Relaxed structures: amorphous SiO2/HfO2 with an oxide layer of 50% B and 50% Ge

Each slab has the added oxide between SiO2 below and HfO2 above. Learned potentials melted, quenched and relaxed it. DFT then relaxed only its middle, for up to 12 steps.

A slab (B4Ge4Hf24O110Si24), relaxed in r2SCAN:
166
Lattice="10.5 0 0 0 10.5 0 0 0 29" pbc="T T F"
O 4.976 3.59 5.371
O 7.311 4.863 5.423
O 5.118 6.359 5.431
O 6.064 8.851 5.483
O 5.819 0.955 5.572
O 8.28 0.032 5.704
O 0.345 1.408 5.75
O 8.697 2.614 5.677
O 3.318 1.573 5.849
Si 5.746 4.946 5.887
Si 4.845 2.131 6.123
O 3.46 8.271 6.086
Si 6.719 10.214 6.108
Si 8.514 4.124 6.235
O 9.864 5.05 6.181
Si 5.002 7.804 6.161
Si 9.296 1.217 6.253
Si 1.825 1.175 6.427
O 1.703 10.051 6.433
O 1.164 7.209 6.638
Si 2.095 8.552 6.913
Si 0.31 5.913 7.212
O 5.679 4.941 7.52
O 5.481 2.404 7.633
O 1.847 2.175 7.715
O 7.958 3.794 7.731
O 6.62 9.999 7.745
O 5.318 7.782 7.761
O 9.252 0.925 7.883
O 1.253 4.799 7.945
Si 6.4 3.652 8.204
O 9.771 6.56 8.238
O 2.117 8.838 8.512
Si 1.799 3.466 8.694
Si 5.643 9.071 8.694
O 8.858 8.914 8.912
O 4.357 10.012 9.012
Si 9.092 0.009 9.204
O 3.148 3.929 9.488
Si 9.389 7.483 9.489
Si 2.848 9.826 9.59
O 0.776 2.844 9.85
O 6.456 3.471 9.766
O 10.49 0.207 10
O 2.428 0.85 9.963
O 8.121 6.656 10.068
O 6.12 8.533 10.129
O 7.973 0.572 10.23
Si 0.989 1.377 10.527
O 0.108 7.714 10.56
O 2.456 9.047 10.944
Si 3.451 4.264 11.051
O 3.844 5.814 11.343
Si 6.252 3.464 11.352
O 4.658 3.358 11.627
Si 7.806 6.152 11.563
Si 1.175 8.328 11.635
Si 7.634 0.718 11.817
O 6.78 4.926 11.806
Si 6.097 8.555 11.756
O 2.064 3.973 11.851
O 6.974 2.189 12.022
O 9.283 5.635 12.004
O 0.841 1.363 12.16
O 6.543 10.06 12.159
O 7.182 7.465 12.304
O 4.644 8.095 12.343
O 1.982 7.212 12.515
Si 3.584 6.882 12.551
O 0.397 9.306 12.658
O 8.927 0.567 12.79
Si 0.01 0.315 13.155
B 1.812 3.932 13.171
Ge 9.62 5.066 13.589
O 0.713 4.42 13.783
O 8.485 3.83 14.013
O 2.837 3.597 14.052
O 3.83 6.253 14.056
O 9.18 6.461 14.522
O 0.404 0.51 14.729
O 5.995 9.713 14.703
O 4.321 0.951 14.804
B 9.696 7.653 14.936
O 8.857 8.773 14.871
B 5.599 0.45 15.143
Ge 3.235 5.015 15.099
B 8.345 3.883 15.393
O 0.423 7.737 15.489
Ge 7.271 8.858 15.572
Ge 3.764 2.288 15.777
O 4.487 3.93 15.778
O 7.114 3.949 15.908
O 6.371 1.139 16
O 6.611 7.327 16.013
O 9.492 3.964 16.129
O 2.048 5.272 16.325
O 2.118 2.248 16.386
Hf 0.933 0.468 16.696
O 2.193 9.344 17.062
O 7.475 9.541 17.241
Hf 0.6 4.013 17.251
Hf 5.955 4.035 17.444
Hf 0.798 7.795 17.428
O 4.539 2.138 17.459
O 4.702 5.843 17.501
O 10.168 9.491 17.459
O 10.362 2.018 17.575
O 10.38 5.912 17.662
O 4.975 9.285 17.71
Hf 6.057 7.392 17.92
Hf 6.145 0.608 17.951
O 7.16 5.449 18.237
O 7.098 2.559 18.267
O 2.233 0.651 18.739
O 2.339 7.422 18.742
O 2.167 4.004 18.779
Hf 3.356 9.352 18.842
Hf 3.439 5.718 19.032
Hf 8.9 5.955 19.047
Hf 8.818 9.373 18.99
Hf 8.916 2.108 19.053
Hf 3.285 2.28 19.098
O 7.643 7.678 19.126
O 7.565 0.431 19.334
O 9.755 4.013 19.357
O 10.124 7.676 19.432
O 4.702 0.611 19.512
O 4.726 4.009 19.456
O 4.726 7.446 19.547
O 10.026 0.495 19.611
O 3.583 2.29 21.146
O 8.834 2.285 21.145
O 3.585 5.782 21.141
O 8.832 5.787 21.141
O 3.582 9.299 21.138
O 8.831 9.298 21.137
O 0.858 2.288 21.345
O 6.108 2.284 21.335
O 0.855 5.785 21.338
O 6.106 5.781 21.342
O 0.856 9.289 21.335
O 6.105 9.284 21.338
Hf 4.989 0.535 21.627
Hf 10.239 0.538 21.63
Hf 4.99 4.031 21.632
Hf 10.242 4.034 21.633
Hf 4.995 7.533 21.628
Hf 10.243 7.538 21.625
Hf 2.326 2.286 22.732
Hf 7.573 2.282 22.728
Hf 2.328 5.785 22.724
Hf 7.578 5.781 22.727
Hf 2.327 9.289 22.722
Hf 7.578 9.286 22.724
O 3.616 0.538 23.1
O 8.865 0.534 23.102
O 3.618 4.036 23.105
O 8.865 4.037 23.101
O 1.181 7.537 23.147
O 3.619 7.538 23.094
O 8.87 7.539 23.094
O 1.174 0.535 23.156
O 6.422 0.535 23.153
O 1.177 4.039 23.159
O 6.425 4.03 23.157
O 6.431 7.533 23.153

A slab (B4Ge4Hf24O110Si24), relaxed in r2SCAN:
166
Lattice="10.5 0 0 0 10.5 0 0 0 30" pbc="T T F"
O 4.485 0.013 5.311
O 4.401 7.62 5.374
O 4.502 2.638 5.858
Si 3.951 9.093 5.91
O 2.312 8.982 5.951
O 3.802 5.15 6.053
Si 5.057 1.201 6.308
O 6.688 1.162 6.473
O 2.048 3.235 6.685
Si 3.596 3.694 6.702
Si 4.222 6.594 6.654
O 0.42 6.954 7.088
Si 1.615 8.083 7.16
O 10.227 4.294 7.311
O 8.996 0.065 7.36
O 5.656 6.439 7.397
O 4.698 9.013 7.374
O 8.428 6.353 7.586
O 2.917 7.122 7.569
Si 7.608 0.792 7.789
O 4.47 0.941 7.825
Si 0.862 3.185 7.786
Si 9.959 5.845 7.827
O 0.477 1.61 7.969
O 0.916 9.347 7.961
Si 10.395 0.1 8.222
O 4.059 3.789 8.249
Si 6.963 6.134 8.289
Si 5.059 10.08 8.522
O 6.933 4.547 8.58
O 8.03 2.126 8.661
O 6.671 10.283 8.688
O 1.39 3.783 9.212
O 10.224 5.828 9.417
Si 7.205 3.254 9.505
O 7.046 6.926 9.678
Si 4.296 3.327 9.81
O 10.191 0.188 9.852
O 5.757 2.625 9.9
O 2.251 6.115 9.994
O 4.443 9.797 9.963
Si 1.002 5.112 10.091
O 4.436 7.439 10.165
O 9.265 8.398 10.219
O 3.217 2.389 10.637
O 4.435 4.757 10.577
B 4.471 8.679 10.742
O 8.072 3.673 10.805
Si 3.658 6.144 10.758
Si 7.945 7.653 10.759
Si 9.92 9.643 11.039
O 6.918 8.783 11.37
O 0.698 4.965 11.646
O 0.698 9.247 11.931
O 8.522 6.781 12.009
O 4.42 8.833 12.09
Si 2.822 2.042 12.201
O 8.873 10.164 12.193
O 3.446 6.387 12.344
Si 7.964 3.607 12.432
O 2.422 0.504 12.564
Si 7.468 9.546 12.683
O 7.235 2.227 12.771
O 1.535 2.855 12.772
O 4.193 2.373 12.967
Si 0.545 4.112 13
O 7.016 4.854 12.975
O 9.466 3.744 13.081
Si 3.799 7.752 13.128
Si 1.59 9.768 13.191
Ge 7.764 6.356 13.52
O 6.697 0.047 13.683
O 2.471 8.488 13.652
O 7.4 8.27 13.824
B 6.97 1.589 14.01
B 4.644 2.589 14.225
O 1.014 4.961 14.311
O 4.728 7.442 14.376
O 0.841 10.031 14.633
O 5.78 2.034 14.703
O 8.08 1.694 14.898
O 3.885 3.381 15.061
O 8.28 6.044 15.082
Ge 6.835 9.255 15.346
O 0.592 7.291 15.469
Si 1.289 5.835 15.646
B 8.646 0.878 15.79
O 8.35 9.986 15.813
O 5.24 9.857 15.863
Ge 1.087 8.902 15.996
O 2.809 6.131 16.204
Hf 4.351 7.605 16.335
O 6.497 7.835 16.391
O 5.316 5.469 16.458
Ge 4.529 3.907 16.594
O 9.542 1.339 16.72
O 2.729 8.867 16.69
Hf 7.3 5.995 16.905
O 0.818 4.976 16.979
O 5.619 2.755 17.332
Hf 5.136 0.69 17.397
O 7.995 4.129 17.431
O 0.076 9.281 17.375
O 3.206 1.059 17.586
O 9.158 6.503 17.58
O 3.215 3.838 17.754
O 7.173 0.718 17.908
Hf 9.782 4.655 18.245
Hf 9.484 0.289 18.41
O 3.999 7.182 18.364
Hf 2.471 5.632 18.506
O 4.899 9.599 18.712
Hf 7.16 2.753 18.84
O 6.683 6.293 18.787
O 1.482 7.444 18.812
O 8.301 9.164 18.881
Hf 2.414 2.149 18.999
Hf 9.882 7.807 18.957
Hf 2.902 8.965 19.19
O 0.452 1.607 19.323
O 5.647 1.402 19.638
O 1.457 4.02 19.59
O 8.993 3.462 19.653
O 10.184 5.882 19.758
Hf 6.704 10.157 19.824
O 0.156 9.539 19.907
Hf 5.294 6.687 20.008
O 8.409 1.112 20.079
O 3.694 5.38 20.086
O 2.679 0.237 20.231
O 6.272 3.747 20.21
O 3.619 2.599 20.484
O 6.277 8.396 20.752
O 9.036 7.676 20.922
O 3.272 8.052 20.944
Hf 9.999 2.39 21.008
Hf 5.436 2.405 21.494
Hf 2.742 4.137 21.527
O 6.22 0.349 21.838
Hf 10.158 5.959 21.762
O 6.059 6.126 21.79
Hf 10.041 9.361 21.804
O 1.675 5.72 21.983
Hf 2.579 0.629 22.218
O 9.768 4.053 22.264
Hf 7.441 7.672 22.299
O 9.727 0.885 22.36
O 1.826 2.557 22.39
O 4.46 4.181 22.492
O 1.293 9.684 22.521
O 7.248 2.76 22.555
O 0.206 7.595 22.769
Hf 2.298 7.752 22.773
O 8.383 9.351 22.916
O 4.295 1.371 23.041
O 8.504 6.094 23.005
Hf 8.016 1.01 23.476
Hf 5.102 5.894 23.515
O 3.415 9.485 23.473
Hf 5.334 9.936 23.455
O 5.9 7.964 23.625
Hf 8.141 4.136 23.69
O 3.348 6.625 24.017
O 6.486 4.895 24.489
O 6.574 0.317 24.645
O 8.739 2.481 24.594

A slab (B4Ge4Hf24O110Si24), relaxed in r2SCAN:
166
Lattice="10.5 0 0 0 10.5 0 0 0 29" pbc="T T F"
O 0.985 2.749 5.308
O 1.237 5.369 5.435
O 4.037 5.784 5.506
O 2.121 0.061 5.682
O 10.129 0.573 5.683
O 2.299 7.861 5.66
O 9.185 4.072 5.891
Si 1.067 1.28 6.017
Si 0.334 4.105 6.005
O 6.572 4.59 5.994
Si 2.515 6.272 5.983
O 8.583 8.67 5.987
O 7.373 2.01 6.07
O 6.233 7.219 6.054
Si 5.492 5.781 6.32
Si 7.741 3.559 6.521
O 6.373 9.893 6.527
Si 1.964 9.177 6.557
Si 9.562 9.841 6.595
Si 7.108 8.425 6.686
Si 7.122 0.737 7.085
O 0.416 9.106 7.107
O 8.574 0.166 7.612
O 1.441 1.63 7.586
O 0.587 4.054 7.606
O 2.531 6.176 7.6
O 5.068 5.57 7.88
O 2.905 9.26 7.883
O 7.752 3.458 8.177
O 3.155 3.699 8.15
O 7.347 8.009 8.246
O 6.284 1.317 8.341
Si 1.657 3.068 8.322
Si 3.575 5.255 8.435
Si 6.81 2.612 9.192
Si 3.33 9.612 9.408
O 1.25 2.69 9.831
Si 7.855 7.877 9.791
O 4.896 9.714 9.835
O 2.771 0.553 9.862
O 5.657 3.526 9.918
O 3.292 5.547 9.963
O 9.052 8.937 10.056
O 8.418 6.405 10.235
O 2.783 8.383 10.279
O 7.722 2.021 10.376
O 0.313 0.241 10.571
Si 1.544 1.285 10.592
O 6.655 8.178 10.841
Si 10.198 9.355 11.105
B 2.031 7.786 11.22
Si 5.668 9.401 11.236
O 0.724 8.13 11.35
Si 5.643 3.986 11.514
Si 2.954 5.318 11.523
O 6.648 5.219 11.738
Si 8.18 5.69 11.683
O 6.608 0.106 11.792
Si 7.212 1.595 11.857
O 1.724 4.356 11.896
O 9.082 4.37 11.929
O 2.554 6.802 12.025
O 1.926 1.697 12.101
O 4.26 4.564 12.084
O 6.055 2.646 12.318
O 4.643 9.022 12.445
O 9.619 9.593 12.599
O 8.503 1.833 12.79
Si 1.655 3.081 12.905
O 8.477 6.781 12.874
Si 9.144 3.293 13.16
O 0.179 3.03 13.548
B 9.869 9.141 13.834
Si 4.767 8.691 14.049
O 2.751 3.182 14.072
O 6.045 7.673 14.115
Ge 7.732 7.478 14.27
O 8.307 3.901 14.385
O 0.537 8.944 14.512
O 3.467 8.018 14.74
O 8.721 8.929 14.657
O 5.141 10.083 14.798
O 1.662 5.625 14.924
Ge 2.674 4.289 15.405
Hf 1.747 7.451 15.633
B 8.299 3.477 15.706
O 4.244 5.061 15.71
O 7.91 6.564 15.75
O 10.29 0.824 16.133
O 4.221 1.987 16.152
O 7.25 2.817 16.232
O 10.245 7.083 16.182
Ge 4.883 0.404 16.293
O 9.402 3.733 16.481
B 9.081 6.525 16.513
Hf 10.102 9.445 16.483
O 1.976 3.373 16.763
Ge 4.397 6.361 16.902
O 5.337 7.85 16.997
O 1.413 8.957 17.154
Hf 0.102 2.38 17.371
O 2.658 6.478 17.378
O 6.226 0.321 17.458
O 8.526 8.878 17.624
O 3.745 10.446 17.616
O 8.743 6.141 17.785
O 5.641 5.602 17.924
Hf 3.341 2.171 17.99
Hf 7.115 2.167 18.111
Hf 7.011 7.374 18.152
O 1.519 1.307 18.397
O 9.043 1.377 18.416
O 5.246 2.71 18.587
O 0.2 3.91 18.927
Hf 2.023 9.919 19.056
O 3.204 3.838 19.155
O 7.417 3.78 19.285
Hf 1.916 5.385 19.297
Hf 9.052 4.981 19.411
O 0.032 9.714 19.385
Hf 5.115 10.075 19.352
Hf 8.587 10.083 19.352
Hf 5.199 4.519 19.51
O 6.8 8.865 19.45
O 3.61 8.854 19.634
O 3.628 1.007 19.839
O 7.237 6.295 19.847
O 7.005 0.912 19.866
O 3.697 6.099 19.892
O 0.168 6.306 19.865
O 1.859 5.081 21.475
O 5.368 5.085 21.471
O 8.866 5.085 21.477
O 1.861 10.329 21.473
O 5.37 10.332 21.471
O 8.871 10.332 21.466
O 1.864 2.353 21.673
O 5.367 2.357 21.663
O 8.865 2.359 21.665
O 1.874 7.606 21.67
O 5.373 7.609 21.661
O 8.876 7.607 21.669
Hf 0.113 1.239 21.956
Hf 3.617 1.241 21.958
Hf 7.118 1.241 21.952
Hf 0.123 6.489 21.963
Hf 3.623 6.492 21.956
Hf 7.123 6.492 21.957
Hf 1.865 3.824 23.058
Hf 5.368 3.826 23.052
Hf 8.865 3.825 23.058
Hf 1.874 9.074 23.058
Hf 5.376 9.074 23.053
Hf 8.876 9.077 23.054
O 0.117 5.114 23.435
O 3.615 5.116 23.424
O 7.114 5.117 23.43
O 0.117 10.363 23.428
O 3.619 10.365 23.426
O 7.127 10.365 23.422
O 0.111 2.672 23.485
O 3.619 2.676 23.483
O 7.115 2.675 23.481
O 0.128 7.922 23.49
O 3.629 7.924 23.485
O 7.122 7.925 23.483

A slab (B4Ge4Hf24O110Si24), relaxed in r2SCAN:
166
Lattice="10.5 0 0 0 10.5 0 0 0 29" pbc="T T F"
O 5.09 1.649 5.328
O 2.459 2.173 5.343
O 3.092 10.142 5.31
O 7.808 2.2 5.593
O 2.63 7.328 5.617
Si 3.602 1.123 5.813
O 10.441 2.784 5.908
O 6.095 4.151 5.854
Si 6.279 2.517 6.044
O 2.141 4.635 6.001
O 9.418 0.23 6.071
O 0.182 6.115 6.063
Si 1.507 3.139 6.24
Si 3.26 8.761 6.16
Si 9.194 1.832 6.369
Si 1.749 6.162 6.393
O 4.846 8.746 6.384
O 8.343 5.433 6.5
O 9.32 8.074 6.627
Si 6.777 5.261 6.845
O 6.265 6.781 6.8
O 7.219 9.412 6.923
Si 9.443 6.507 6.999
Si 8.832 9.543 7.024
Si 6.088 8.315 7.29
O 3.617 1.126 7.444
O 6.202 2.205 7.643
O 2.619 8.9 7.638
O 1.699 2.822 7.835
O 8.988 1.961 7.994
O 1.749 6.509 8.001
O 6.53 4.688 8.344
Si 3.077 2.262 8.471
O 9.324 9.931 8.522
O 4.138 3.494 8.571
O 9.465 6.393 8.63
Si 5.746 3.326 8.721
Si 2.61 7.685 8.713
O 5.972 8.357 8.923
O 3.969 6.852 9.026
Si 9.199 0.899 9.201
O 0.06 1.355 9.945
Si 5.194 7.392 9.934
O 3.052 1.576 9.955
O 1.93 8.31 10.034
O 6.159 2.903 10.196
Si 9.672 6.38 10.232
O 8.031 0.769 10.331
O 5.922 6.055 10.417
O 9.883 7.938 10.675
O 8.415 5.662 10.931
O 0.433 5.602 10.986
Si 0.812 8.54 11.185
O 4.928 8.287 11.259
Si 0.349 1.151 11.528
Si 3.147 1.67 11.59
Si 6.969 5.753 11.604
O 0.665 10.055 11.678
Si 5.876 2.986 11.779
Si 8.027 0.932 11.952
O 1.604 2.04 12.029
O 4.276 2.787 12.002
O 9.486 1.582 12.305
O 6.492 4.387 12.327
O 3.458 0.3 12.406
O 6.772 1.816 12.434
Si 0.797 6.039 12.524
O 1.251 7.608 12.456
O 6.923 7.056 12.593
Si 5.44 7.744 12.711
O 7.873 10.021 12.75
O 4.557 6.396 12.956
O 2.022 5.245 13.232
O 10.024 5.852 13.522
O 5.305 8.898 13.811
Ge 3.353 5.973 14.081
O 9.134 7.954 14.113
Hf 3.802 10.107 14.228
Ge 8.54 9.571 14.287
B 9.298 6.644 14.376
O 10.039 10.455 14.392
O 4.573 1.385 14.661
O 3.062 7.597 14.737
O 1.66 9.37 14.665
B 1.864 8.077 15.188
B 0.562 10.142 15.212
O 3.886 4.845 15.26
O 8.726 6.085 15.493
O 7.553 9.893 15.687
O 7.903 3.325 16.099
B 4.95 4.713 16.127
O 1.091 7.424 16.064
Ge 9.026 4.588 16.339
Ge 4.377 1.606 16.387
O 3.576 10.383 16.358
O 0.659 0.006 16.465
O 5.211 3.386 16.456
O 5.67 5.75 16.677
O 0.15 4.25 16.838
O 2.895 2.024 17.328
O 5.817 1.178 17.431
Hf 7.31 10.143 17.601
Hf 6.836 2.988 17.819
O 8.296 8.28 17.837
O 3.065 8.356 17.825
O 2.593 5.124 17.927
O 8.101 5.114 17.904
Hf 2.09 10.396 17.881
O 8.292 1.422 17.983
Hf 1.591 6.991 18.001
Hf 1.513 3.282 18.13
Hf 6.686 6.851 18.085
O 5.847 8.846 18.32
O 0.645 8.874 18.594
O 0.755 1.321 18.659
O 5.435 3.869 18.961
O 10.416 6.465 19.079
O 5.183 6.615 19.34
O 10.411 3.482 19.419
Hf 3.929 4.929 19.501
Hf 9.467 8.347 19.468
Hf 4.123 8.446 19.495
Hf 9.49 1.611 19.569
Hf 9.171 4.986 19.631
O 7.963 3.2 19.824
O 2.981 10.12 19.763
O 8.525 10.175 19.777
O 2.582 3.416 19.854
O 7.916 6.75 19.885
O 2.699 6.847 19.874
O 0.881 1.498 21.47
O 6.131 1.492 21.482
O 0.877 4.993 21.47
O 6.127 4.987 21.484
O 0.879 8.495 21.472
O 6.128 8.483 21.483
O 3.41 1.492 21.666
O 8.659 1.49 21.675
O 3.406 4.996 21.668
O 8.653 4.987 21.683
O 3.408 8.495 21.668
O 8.657 8.489 21.678
Hf 2.293 3.243 21.949
Hf 7.542 3.237 21.97
Hf 2.292 6.744 21.951
Hf 7.542 6.739 21.97
Hf 2.293 10.244 21.952
Hf 7.545 10.239 21.965
Hf 4.877 1.49 23.062
Hf 10.134 1.491 23.061
Hf 4.875 4.992 23.064
Hf 10.134 4.989 23.062
Hf 4.875 8.491 23.064
Hf 10.132 8.491 23.062
O 0.929 3.244 23.427
O 6.172 3.238 23.442
O 0.928 6.742 23.428
O 6.173 6.736 23.442
O 0.927 10.246 23.427
O 6.171 10.24 23.433
O 3.73 3.243 23.479
O 8.987 3.237 23.495
O 3.73 6.745 23.483
O 8.988 6.742 23.492
O 3.729 10.242 23.486
O 8.986 10.242 23.492

A slab (B4Ge4Hf24O110Si24), relaxed in r2SCAN:
166
Lattice="10.5 0 0 0 10.5 0 0 0 29" pbc="T T F"
O 4.387 8.602 5.256
O 2.157 7.042 5.396
O 7.006 9.18 5.421
O 1.742 9.541 5.474
O 4.971 0.527 5.666
O 9.665 8.575 5.683
Si 2.89 8.423 5.831
Si 5.517 9.542 5.972
O 5.868 2.868 6.11
O 2.182 4.626 6.135
O 10.315 5.756 6.075
O 10.125 0.453 6.203
O 7.888 6.806 6.179
O 8.047 4.34 6.28
Si 8.16 8.385 6.254
Si 0.329 9.527 6.293
O 3.144 2.26 6.418
Si 1.388 6 6.373
Si 4.702 1.822 6.577
O 0.4 2.81 6.594
Si 8.85 5.644 6.744
Si 1.938 3.24 6.898
Si 7.188 3.207 7.002
Si 9.874 1.693 7.175
O 8.286 2.009 7.158
O 3.113 8.473 7.448
O 5.635 9.435 7.586
O 8.072 8.752 7.849
O 0.643 9.047 7.831
O 1.496 6.551 7.904
O 4.987 1.571 8.17
O 8.966 5.626 8.367
Si 1.843 8.073 8.372
O 1.97 3.516 8.483
O 6.578 3.609 8.472
O 10.328 1.296 8.66
Si 6.776 9.222 8.713
Si 5.409 2.687 9.248
O 7.258 10.477 9.623
O 4.209 3.642 9.696
O 6.142 8.218 9.779
Si 2.63 3.383 9.914
O 2.342 8.19 9.896
Si 9.08 5.742 9.981
Si 0.551 1.153 10.147
O 1.959 1.965 10.34
O 8.454 7.172 10.383
O 5.474 1.691 10.545
O 0.079 5.673 10.549
O 0.856 10.097 10.479
O 7.806 2.224 10.793
Si 6.862 0.937 10.853
O 2.278 4.561 10.921
O 8.311 4.646 10.884
Si 6.97 7.454 10.923
O 6.081 6.141 11.105
Si 2.131 9.307 11.066
O 10.135 1.576 11.405
O 3.238 10.408 11.501
Si 0.972 5.011 11.729
Si 7.725 3.471 11.809
O 6.87 0.283 12.337
O 7.141 8.226 12.324
O 6.231 3.813 12.389
O 2.033 8.459 12.447
O 0.486 3.73 12.53
Ge 5.517 5.394 12.535
O 3.818 5.749 12.582
B 3.867 10.333 12.727
Si 10.121 2.417 12.783
O 4.78 9.277 12.825
O 1.213 6.052 12.941
O 8.628 3.005 13.066
Ge 2.656 6.977 13.104
Si 6.372 9.422 13.068
O 3.675 0.669 13.771
O 0.224 1.568 13.997
O 6.046 6.137 14.042
O 3.312 7.388 14.673
O 6.598 9.29 14.667
Ge 4.76 6.517 15.148
Si 0.293 1.391 15.611
Hf 3.762 1.076 15.736
O 4.165 4.936 15.7
B 5.675 9.054 15.656
O 0.361 10.257 15.813
O 1.807 1.897 16.154
O 5.163 2.283 16.166
O 5.569 7.716 16.201
O 4.824 9.936 16.154
O 9.534 2.132 16.271
B 0.52 9.415 16.861
B 3.989 4.872 17.034
O 1.672 8.702 17.03
O 3.557 3.806 17.81
O 4.308 5.956 17.795
O 3.617 1.093 17.939
O 10.056 9.294 17.861
O 7.299 1.109 17.96
Hf 5.685 2.263 18.107
O 7.259 3.623 18.051
O 0.322 3.771 18.139
O 7.309 6.367 18.099
O 0.295 1.236 18.247
Hf 8.998 2.357 18.213
O 7.207 8.859 18.159
O 0.296 6.784 18.266
Hf 1.927 2.339 18.39
Hf 5.601 7.565 18.469
Hf 8.902 7.608 18.53
O 3.666 8.413 18.523
Ge 1.923 7.721 18.552
O 2.235 6.193 19.518
Hf 7.299 4.942 19.588
Hf 0.298 5.082 19.586
Hf 3.736 10.231 19.573
Hf 7.213 10.292 19.582
O 5.44 0.859 19.663
Hf 3.869 4.949 19.67
Hf 0.135 10.348 19.671
O 8.922 0.934 19.847
O 2.046 0.865 19.904
O 5.43 3.562 19.914
O 9.013 6.126 19.911
O 9.01 3.634 20.014
O 5.53 6.157 19.963
O 1.662 8.825 19.958
O 2.095 3.655 20.052
O 5.542 8.894 20.089
O 8.987 8.863 20.107
O 0.234 4.753 21.728
O 3.735 4.754 21.729
O 7.236 4.75 21.729
O 0.242 10.004 21.724
O 3.741 9.999 21.724
O 7.236 10.002 21.727
O 0.235 2.228 21.922
O 3.738 2.225 21.915
O 7.233 2.225 21.92
O 0.232 7.476 21.923
O 3.735 7.474 21.925
O 7.239 7.472 21.917
Hf 1.986 3.343 22.208
Hf 5.484 3.345 22.21
Hf 8.984 3.342 22.21
Hf 1.985 8.59 22.207
Hf 5.488 8.591 22.209
Hf 8.985 8.592 22.208
Hf 0.237 0.755 23.308
Hf 3.738 0.755 23.306
Hf 7.234 0.757 23.311
Hf 0.23 6.005 23.313
Hf 3.732 6.004 23.315
Hf 7.236 6.006 23.312
O 1.989 1.901 23.731
O 5.483 1.906 23.738
O 8.983 1.905 23.737
O 1.983 4.709 23.684
O 5.482 4.712 23.685
O 8.983 4.713 23.683
O 1.979 7.151 23.737
O 5.488 7.154 23.736
O 8.981 7.157 23.743
O 1.99 9.959 23.679
O 5.489 9.962 23.681
O 8.989 9.965 23.676
